Relaxed structures: Zn0.125Mg0.875Se/MgS0.25Se0.75 on InP(001)

Each layer is strained to the substrate's lattice, and an alloy is one quasirandom cell.

A superlattice of the two layers (Mg44S6Se42Zn4), relaxed in r2SCAN:
96
Lattice="8.3226 0 0 0 8.3226 0 0 0 35.2212" pbc="T T T"
Zn 8.304 0.055 0.723
Mg 0.002 4.083 0.689
Mg 4.162 4.149 0.739
Mg 4.168 0.012 0.754
Se 2.009 0.009 2.144
Se 6.307 0.06 2.195
Se 6.259 4.093 2.22
Se 2.067 4.155 2.187
Mg 6.269 6.239 3.646
Mg 2.055 6.251 3.644
Mg 2.068 2.074 3.656
Zn 6.264 2.07 3.653
Se 4.223 2.075 5.078
Se 8.269 2.082 5.109
Se 4.162 6.246 5.112
Se 0 6.241 5.159
Mg 4.175 0.006 6.604
Mg 8.309 0.01 6.623
Mg 4.175 4.155 6.61
Mg 8.31 4.152 6.629
Se 2.084 0.006 8.099
Se 6.238 0.001 8.118
Se 2.079 4.159 8.118
Se 6.244 4.165 8.137
Mg 2.071 2.071 9.615
Mg 6.25 2.071 9.618
Mg 2.068 6.256 9.624
Mg 6.249 6.256 9.625
Se 8.32 2.037 11.136
Se 4.162 2.089 11.086
Se 4.166 6.24 11.105
Se 8.312 6.301 11.156
Mg 4.169 0.016 12.572
Zn 8.305 0.022 12.578
Mg 4.179 4.152 12.594
Mg 8.307 4.157 12.6
Se 2.023 0 13.981
Se 6.295 0.052 14.039
Se 2.084 4.172 14.047
Se 6.242 4.115 14.124
Mg 2.071 2.069 15.486
Zn 6.263 2.054 15.503
Mg 2.073 6.263 15.51
Mg 6.252 6.271 15.544
Se 4.212 2.049 16.923
Se 8.28 2.061 16.948
Se 0.014 6.267 17.017
Se 4.149 6.275 17.011
Mg 4.176 4.136 18.429
Mg 8.312 4.149 18.436
Mg 0.051 0.018 18.507
Mg 4.112 0.029 18.519
S 2.073 0.024 19.929
Se 6.252 0.016 19.948
Se 2.079 4.135 19.916
Se 6.247 4.147 19.942
Mg 2.079 6.299 21.322
Mg 2.019 2.022 21.391
Mg 6.245 6.243 21.407
Mg 6.306 2.081 21.457
S 0.018 2.072 22.846
Se 4.146 2.073 22.838
Se 0.024 6.249 22.867
Se 4.139 6.25 22.862
Mg 4.16 0.015 24.349
Mg 0.003 0.073 24.294
Mg 0.01 4.087 24.28
Mg 4.155 4.147 24.337
Se 2.068 0.04 25.816
Se 6.256 0.038 25.815
Se 2.068 4.122 25.812
Se 6.257 4.12 25.812
Mg 2.077 6.24 27.24
Mg 6.245 6.244 27.253
Mg 2.083 2.083 27.367
Mg 6.239 2.073 27.385
S 0.011 2.07 28.721
S 4.149 2.074 28.735
Se 4.152 6.247 28.745
Se 0.009 6.251 28.732
Mg 0.005 4.094 30.117
Mg 0.063 0.066 30.157
Mg 4.094 0.073 30.18
Mg 4.153 4.087 30.156
S 2.065 0.031 31.595
Se 6.252 0.032 31.578
Se 2.056 4.128 31.641
Se 6.263 4.121 31.623
Mg 2.06 6.322 33.002
Mg 6.255 6.26 33.039
Mg 1.996 1.995 33.089
Mg 6.323 2.052 33.14
Se 4.148 2.069 34.486
Se 4.155 6.252 34.494
S 0.01 2 34.558
Se 8.321 6.308 34.556
